Relaxed surfaces of Ca4Nb2O9 (P-3c1)

Miller indices refer to the conventional cell with roughly a = 5.6 Å, c = 14.7 Å. A slab's termination, or an adsorbate's site, needn't be the most stable one. Unless it was free, the lattice is the bulk crystal's, which may come from another functional.

A (0001) slab (8 Ca, 4 Nb and 18 O atoms), relaxed in r2SCAN:
30
Lattice="5.6261 0 0 -2.813 4.8723 0 0 0 28.9941" pbc="T T F"
Ca 0 3.248 7.86
O 1.673 0.112 8.445
O 4.692 1.393 8.445
O 2.073 3.367 8.445
Nb 0 0 9.33
Ca 2.813 1.624 9.822
O 4.128 0.036 10.828
O 0.78 1.28 10.828
O 3.531 3.557 10.828
Ca 0 3.248 11.653
Nb 0 0 12.364
O -0.653 1.579 13.208
O 1.773 3.517 13.208
O -1.119 4.649 13.208
Ca 2.813 1.624 14.084
Ca 0 3.248 14.91
O 3.932 0.223 15.787
O 1.04 1.355 15.787
O 3.467 3.294 15.787
Nb 0 0 16.63
Ca 2.813 1.624 17.341
O -0.718 1.315 18.166
O 2.033 3.593 18.166
O -1.315 4.837 18.166
Ca 0 3.248 19.172
Nb 0 0 19.664
O 0.74 1.505 20.549
O -1.879 3.479 20.549
O 1.14 4.76 20.549
Ca 2.813 1.624 21.134

A (10-14) slab (32 Ca, 16 Nb and 72 O atoms), relaxed in r2SCAN with the first 50 atoms held:
120
Lattice="5.6261 0 0 0 24.4173 0 0 0 26.7609" pbc="T T F"
O 2.134 5.444 11.387
O 3.92 9.809 11.367
O 3.492 17.653 11.387
O 1.706 22.017 11.367
Nb 2.813 3.68 11.668
Ca 2.813 7.787 11.717
Nb 2.813 15.889 11.668
Ca 2.813 19.995 11.717
Ca 2.813 11.89 11.761
Ca 2.813 24.098 11.761
Ca 0 1.944 12.064
Ca 0 6.047 12.108
Ca 0 14.153 12.064
Ca 0 18.256 12.108
Nb 0 10.154 12.157
Nb 0 22.363 12.157
O 0.679 8.39 12.438
O 4.947 20.598 12.438
O 4.519 4.025 12.458
O 1.107 16.234 12.458
O 4.887 12.098 12.61
O 0.739 24.307 12.61
O 1.787 3.086 13.167
O 3.839 15.295 13.167
O 1.477 11.077 13.38
O 4.149 23.286 13.38
O 3.839 6.859 13.594
O 1.787 19.067 13.594
O 4.887 10.056 14.151
O 0.739 22.264 14.151
O 4.947 1.555 14.322
O 1.107 5.92 14.303
O 0.679 13.764 14.322
O 4.519 18.128 14.303
Nb 0 12 14.603
Nb 0 24.209 14.603
Ca 0 3.898 14.652
Ca 0 8.001 14.697
Ca 0 16.106 14.652
Ca 0 20.209 14.697
Ca 2.813 2.158 15.044
Ca 2.813 10.264 15
Ca 2.813 14.367 15.044
Ca 2.813 22.473 15
Nb 2.813 6.265 15.093
Nb 2.813 18.474 15.093
O 1.706 0.136 15.393
O 3.492 4.501 15.374
O 3.92 12.345 15.393
O 2.134 16.709 15.374
O 3.677 14.833 7.79
O 1.44 1.956 7.902
O 3.884 7.491 7.86
O 5.232 18.148 8.13
O 0.835 21.166 8.162
O 4.342 1.583 8.277
O 0.561 5.804 8.265
O 5.413 9.489 8.481
O 1.083 13.65 8.543
Ca 5.595 3.592 8.63
Ca 5.615 15.625 8.599
Ca 0.141 0.069 8.799
Nb 5.503 7.523 8.833
Ca 0.024 11.651 8.925
Ca 2.709 5.956 9.038
Ca 3.069 9.458 8.952
Nb 5.588 19.762 8.97
Ca 2.961 17.87 9.143
Nb 2.745 1.885 9.192
Nb 2.809 14.049 9.189
Ca 2.683 22.149 9.3
O 3.508 12.272 9.372
O 3.47 3.784 9.548
O 3.832 20.139 9.54
O 2.237 24.342 9.497
O 1.694 7.885 9.672
O 1.944 16.063 9.698
O 1.131 19.16 10.29
O 1.248 2.787 10.414
O 4.552 7.005 10.385
O 4.31 15.098 10.4
O 4.69 22.932 10.569
O 1.021 10.847 10.748
O 3.524 1.741 11.189
O 2.142 13.984 11.257
O 3.484 20.379 15.503
O 2.102 8.205 15.572
O 4.606 23.515 16.013
O 0.936 11.431 16.192
O 4.379 7.158 16.346
O 1.074 2.94 16.376
O 1.316 19.264 16.36
O 4.495 15.203 16.471
O 3.932 2.06 17.089
O 3.682 18.3 17.062
O 2.157 6.161 17.213
O 1.794 14.223 17.221
O 3.389 10.02 17.264
O 2.118 22.091 17.389
Ca 2.943 12.214 17.461
Nb 2.881 8.06 17.569
Ca 2.665 16.493 17.618
Nb 2.817 20.313 17.572
Ca 2.917 3.989 17.723
Ca 2.557 0.487 17.809
Nb 0.038 14.6 17.791
Ca 5.602 22.712 17.836
Nb 0.124 2.422 17.928
Ca 5.485 9.876 17.961
Ca 0.031 6.354 18.131
Ca 0.011 18.737 18.161
O 4.543 20.712 18.218
O 0.213 0.456 18.28
O 5.065 4.141 18.495
O 1.284 8.362 18.484
O 4.791 13.196 18.599
O 0.394 16.214 18.631
O 1.742 2.454 18.901
O 4.186 7.989 18.859
O 1.949 19.529 18.971
